Relaxed structures from a DFT study of HfCl4 adsorbed on bare Au(111)

They can include metastable forms and reference structures, such as a clean host or a free molecule. Learned potentials proposed many of the starting structures, and made any amorphous part.

A slab (Au64Cl4Hf), relaxed in r2SCAN+rVV10 with the first 32 atoms held:
69
Lattice="11.5975 0 0 -5.7987 10.0437 0 0 0 28" pbc="T T F"
Au 0 1.674 5
Au 2.899 1.674 5
Au 5.799 1.674 5
Au 8.698 1.674 5
Au -1.45 4.185 5
Au 1.45 4.185 5
Au 4.349 4.185 5
Au 7.248 4.185 5
Au -2.899 6.696 5
Au 0 6.696 5
Au 2.899 6.696 5
Au 5.799 6.696 5
Au -4.349 9.207 5
Au -1.45 9.207 5
Au 1.45 9.207 5
Au 4.349 9.207 5
Au 1.45 0.837 7.367
Au 4.349 0.837 7.367
Au 7.248 0.837 7.367
Au 10.148 0.837 7.367
Au 0 3.348 7.367
Au 2.899 3.348 7.367
Au 5.799 3.348 7.367
Au 8.698 3.348 7.367
Au -1.45 5.859 7.367
Au 1.45 5.859 7.367
Au 4.349 5.859 7.367
Au 7.248 5.859 7.367
Au -2.899 8.37 7.367
Au 0 8.37 7.367
Au 2.899 8.37 7.367
Au 5.799 8.37 7.367
Au 2.851 0.036 9.707
Au 5.755 0.032 9.729
Au 8.643 0.031 9.727
Au 11.531 0.033 9.73
Au 1.388 2.55 9.702
Au 4.304 2.536 9.727
Au 7.192 2.532 9.733
Au 10.081 2.546 9.72
Au 5.745 5.049 9.706
Au -0.056 5.059 9.717
Au 2.837 5.056 9.703
Au 8.646 5.052 9.71
Au -1.498 7.561 9.711
Au 1.388 7.579 9.721
Au 4.287 7.571 9.728
Au 7.199 7.564 9.712
Au 2.783 1.727 12.079
Au 8.62 1.722 12.144
Au -0.074 1.756 12.096
Au 5.684 1.763 12.09
Au -1.535 4.239 12.105
Au 1.356 4.238 12.108
Au 4.251 4.266 12.083
Au 7.179 4.254 12.092
Au -2.969 6.737 12.111
Au -0.085 6.747 12.122
Au 2.795 6.718 12.084
Au 5.741 6.729 12.076
Au -4.402 9.249 12.085
Au -1.545 9.236 12.08
Au 4.31 9.262 12.087
Au 1.373 9.241 12.166
Hf 7.768 0.223 14.728
Cl 5.613 1.416 14.709
Cl 4.067 8.983 14.714
Cl 8.861 2.105 15.556
Cl 1.125 8.827 16.331

A slab (Au64Cl4Hf), relaxed in r2SCAN+rVV10 with the first 32 atoms held:
69
Lattice="11.5975 0 0 -5.7987 10.0437 0 0 0 28" pbc="T T F"
Au 0 1.674 5
Au 2.899 1.674 5
Au 5.799 1.674 5
Au 8.698 1.674 5
Au -1.45 4.185 5
Au 1.45 4.185 5
Au 4.349 4.185 5
Au 7.248 4.185 5
Au -2.899 6.696 5
Au 0 6.696 5
Au 2.899 6.696 5
Au 5.799 6.696 5
Au -4.349 9.207 5
Au -1.45 9.207 5
Au 1.45 9.207 5
Au 4.349 9.207 5
Au 1.45 0.837 7.367
Au 4.349 0.837 7.367
Au 7.248 0.837 7.367
Au 10.148 0.837 7.367
Au 0 3.348 7.367
Au 2.899 3.348 7.367
Au 5.799 3.348 7.367
Au 8.698 3.348 7.367
Au -1.45 5.859 7.367
Au 1.45 5.859 7.367
Au 4.349 5.859 7.367
Au 7.248 5.859 7.367
Au -2.899 8.37 7.367
Au 0 8.37 7.367
Au 2.899 8.37 7.367
Au 5.799 8.37 7.367
Au 2.847 0.031 9.709
Au 5.75 0.041 9.724
Au 8.645 0.033 9.719
Au 11.54 0.031 9.709
Au 1.395 2.545 9.71
Au 4.301 2.545 9.73
Au 7.198 2.54 9.723
Au 10.098 2.54 9.707
Au 5.759 5.045 9.716
Au -0.055 5.051 9.72
Au 2.848 5.054 9.713
Au 8.648 5.051 9.723
Au -1.509 7.555 9.724
Au 1.397 7.563 9.704
Au 4.295 7.562 9.712
Au 7.195 7.558 9.73
Au -0.073 1.716 12.114
Au 2.799 1.72 12.086
Au 5.713 1.681 12.084
Au 8.653 1.704 12.099
Au -1.499 4.209 12.101
Au 1.381 4.228 12.105
Au 7.188 4.22 12.125
Au 4.26 4.253 12.096
Au -0.05 6.735 12.098
Au 2.814 6.745 12.115
Au 5.694 6.739 12.093
Au -2.947 6.766 12.084
Au 1.39 9.23 12.097
Au 4.277 9.245 12.104
Au -4.438 9.271 12.084
Au -1.53 9.253 12.081
Cl 5.838 2.179 14.724
Cl -3.368 6.426 14.726
Hf 6.875 4.393 14.873
Cl 4.966 5.467 15.607
Cl 8.248 3.616 16.566

A slab (Au64Cl4Hf), relaxed in rev-vdW-DF2 with the first 32 atoms held:
69
Lattice="11.688 0 0 -5.844 10.1221 0 0 0 28.2184" pbc="T T F"
Au 0 1.687 5.039
Au 2.922 1.687 5.039
Au 5.844 1.687 5.039
Au 8.766 1.687 5.039
Au -1.461 4.218 5.039
Au 1.461 4.218 5.039
Au 4.383 4.218 5.039
Au 7.305 4.218 5.039
Au -2.922 6.748 5.039
Au 0 6.748 5.039
Au 2.922 6.748 5.039
Au 5.844 6.748 5.039
Au -4.383 9.279 5.039
Au -1.461 9.279 5.039
Au 1.461 9.279 5.039
Au 4.383 9.279 5.039
Au 1.461 0.844 7.425
Au 4.383 0.844 7.425
Au 7.304 0.844 7.425
Au 10.227 0.844 7.425
Au 0 3.374 7.425
Au 2.922 3.374 7.425
Au 5.844 3.374 7.425
Au 8.766 3.374 7.425
Au -1.461 5.905 7.425
Au 1.461 5.905 7.425
Au 4.383 5.905 7.425
Au 7.304 5.905 7.425
Au -2.922 8.435 7.425
Au 0 8.435 7.425
Au 2.922 8.435 7.425
Au 5.844 8.435 7.425
Au 2.874 0.036 9.782
Au 5.801 0.032 9.806
Au 8.71 0.031 9.806
Au 11.621 0.033 9.805
Au 1.4 2.569 9.777
Au 4.339 2.555 9.802
Au 7.249 2.552 9.808
Au 10.161 2.565 9.795
Au -0.055 5.099 9.793
Au 2.86 5.095 9.779
Au 5.79 5.088 9.781
Au 8.714 5.091 9.786
Au -1.508 7.62 9.787
Au 1.399 7.639 9.798
Au 4.321 7.631 9.803
Au 7.256 7.623 9.787
Au 2.809 1.739 12.169
Au 8.69 1.735 12.24
Au -0.073 1.767 12.186
Au 5.734 1.772 12.185
Au -1.544 4.272 12.197
Au 1.37 4.27 12.2
Au 4.288 4.296 12.175
Au 7.237 4.285 12.183
Au -2.99 6.789 12.203
Au -0.083 6.799 12.214
Au 2.819 6.772 12.174
Au 5.787 6.782 12.166
Au -4.437 9.321 12.176
Au -1.554 9.307 12.17
Au 4.34 9.334 12.183
Au 1.387 9.316 12.273
Cl 5.671 1.41 14.82
Cl 4.09 9.059 14.827
Hf 7.841 0.237 14.87
Cl 8.927 2.114 15.725
Cl 1.167 8.94 16.51

A slab (Au64Cl4Hf), relaxed in vdW-DF2 with the first 32 atoms held:
69
Lattice="12.3119 0 0 -6.1559 10.6624 0 0 0 29.7248" pbc="T T F"
Au 0 1.777 5.308
Au 3.078 1.777 5.308
Au 6.156 1.777 5.308
Au 9.234 1.777 5.308
Au -1.539 4.443 5.308
Au 1.539 4.443 5.308
Au 4.617 4.443 5.308
Au 7.694 4.443 5.308
Au -3.078 7.109 5.308
Au 0 7.109 5.308
Au 3.078 7.109 5.308
Au 6.156 7.109 5.308
Au -4.617 9.774 5.308
Au -1.539 9.774 5.308
Au 1.539 9.774 5.308
Au 4.617 9.774 5.308
Au 1.539 0.889 7.821
Au 4.617 0.889 7.821
Au 7.694 0.889 7.821
Au 10.773 0.889 7.821
Au 0 3.554 7.821
Au 3.078 3.554 7.821
Au 6.156 3.554 7.821
Au 9.234 3.554 7.821
Au -1.539 6.22 7.821
Au 1.539 6.22 7.821
Au 4.617 6.22 7.821
Au 7.694 6.22 7.821
Au -3.078 8.886 7.821
Au 0 8.886 7.821
Au 3.078 8.886 7.821
Au 6.156 8.886 7.821
Au 3.022 0.037 10.311
Au 6.09 0.036 10.312
Au 9.174 0.036 10.303
Au 12.262 0.035 10.307
Au 1.486 2.703 10.312
Au 4.556 2.7 10.315
Au 7.631 2.705 10.309
Au 10.719 2.705 10.311
Au -0.057 5.365 10.311
Au 3.021 5.36 10.313
Au 6.098 5.361 10.311
Au 9.173 5.368 10.313
Au -1.6 8.031 10.314
Au 1.478 8.026 10.311
Au 4.561 8.023 10.307
Au 7.639 8.031 10.313
Au 9.138 1.837 12.837
Au 1.446 9.825 12.837
Au 4.528 9.83 12.829
Au -0.077 1.831 12.853
Au 2.993 1.83 12.876
Au 6.061 1.835 12.872
Au -1.627 4.503 12.859
Au 1.449 4.497 12.87
Au 4.528 4.495 12.875
Au 7.607 4.495 12.874
Au -3.171 7.165 12.875
Au -0.094 7.162 12.864
Au 2.993 7.154 12.856
Au 6.072 7.152 12.859
Au -4.702 9.827 12.866
Au -1.631 9.827 12.869
Cl 10.008 2.022 16.393
Cl 5.206 9.078 16.391
Cl 1.403 9.711 16.405
Hf 3.49 10.491 17.157
Cl 3.502 10.492 19.5
